Relaxed surfaces of AlW3Si (P4/nmm)

Miller indices refer to the conventional cell with roughly a = 3.2 Å, c = 14.7 Å. A slab's termination, or an adsorbate's site, needn't be the most stable one. Unless it was free, the lattice is the bulk crystal's, which may come from another functional.

A (001) slab (2 Al, 2 Si and 6 W atoms), relaxed in RPBE:
10
Lattice="3.2252 0 0 0 3.2252 0 0 0 28.0152" pbc="T T F"
Al 2.419 2.419 7.445
W 0.806 0.806 8.853
W 2.419 2.419 10.371
W 0.806 0.806 12.037
Si 2.419 2.419 13.3
Si 0.806 0.806 14.715
W 2.419 2.419 15.978
W 0.806 0.806 17.644
W 2.419 2.419 19.162
Al 0.806 0.806 20.571

A (001) slab with H added as an adsorbate (8 Al, 1 H, 8 Si and 24 W atoms), relaxed in RPBE with the first 20 atoms held:
41
Lattice="6.4505 0 0 0 6.4505 0 0 0 28.0152" pbc="T T F"
Al 2.419 2.419 6.195
Al 5.644 2.419 6.195
Al 2.419 5.644 6.195
Al 5.644 5.644 6.195
W 0.806 0.806 7.603
W 4.032 0.806 7.603
W 0.806 4.032 7.603
W 4.032 4.032 7.603
W 2.419 2.419 9.121
W 5.644 2.419 9.121
W 2.419 5.644 9.121
W 5.644 5.644 9.121
W 0.806 0.806 10.787
W 4.032 0.806 10.787
W 0.806 4.032 10.787
W 4.032 4.032 10.787
Si 2.419 2.419 12.05
Si 5.644 2.419 12.05
Si 2.419 5.644 12.05
Si 5.644 5.644 12.05
Si 0.806 0.806 13.466
Si 4.032 0.806 13.462
Si 0.806 4.032 13.462
Si 4.032 4.032 13.459
W 2.419 2.419 14.731
W 5.644 2.419 14.731
W 2.419 5.644 14.731
W 5.644 5.644 14.731
W 0.806 0.806 16.393
W 4.032 0.806 16.383
W 0.806 4.032 16.383
W 4.032 4.032 16.374
W 2.406 2.406 17.903
W 5.658 2.406 17.903
W 2.406 5.658 17.903
W 5.658 5.658 17.903
Al 4.032 0.806 19.315
Al 0.806 4.032 19.315
Al 4.032 4.032 19.289
Al 0.806 0.806 19.612
H 0.806 0.806 21.224

A (001) slab with H added as an adsorbate (8 Al, 1 H, 8 Si and 24 W atoms), relaxed in RPBE with the first 20 atoms held:
41
Lattice="6.4505 0 0 0 6.4505 0 0 0 28.0152" pbc="T T F"
Al 2.419 2.419 6.195
Al 5.644 2.419 6.195
Al 2.419 5.644 6.195
Al 5.644 5.644 6.195
W 0.806 0.806 7.603
W 4.032 0.806 7.603
W 0.806 4.032 7.603
W 4.032 4.032 7.603
W 2.419 2.419 9.121
W 5.644 2.419 9.121
W 2.419 5.644 9.121
W 5.644 5.644 9.121
W 0.806 0.806 10.787
W 4.032 0.806 10.787
W 0.806 4.032 10.787
W 4.032 4.032 10.787
Si 2.419 2.419 12.05
Si 5.644 2.419 12.05
Si 2.419 5.644 12.05
Si 5.644 5.644 12.05
Si 0.807 0.806 13.466
Si 4.031 0.806 13.466
Si 0.807 4.032 13.466
Si 4.031 4.032 13.466
W 2.419 2.419 14.731
W 5.644 2.419 14.744
W 2.419 5.644 14.716
W 5.644 5.644 14.731
W 0.801 0.812 16.387
W 4.037 0.812 16.387
W 0.8 4.026 16.387
W 4.038 4.026 16.387
W 2.419 5.644 17.818
W 2.419 2.419 17.92
W 5.644 5.647 17.92
W 5.644 2.42 18.058
Al 0.861 0.753 19.304
Al 3.977 0.753 19.304
Al 0.859 4.086 19.304
Al 3.979 4.086 19.304
H 5.644 2.422 19.85
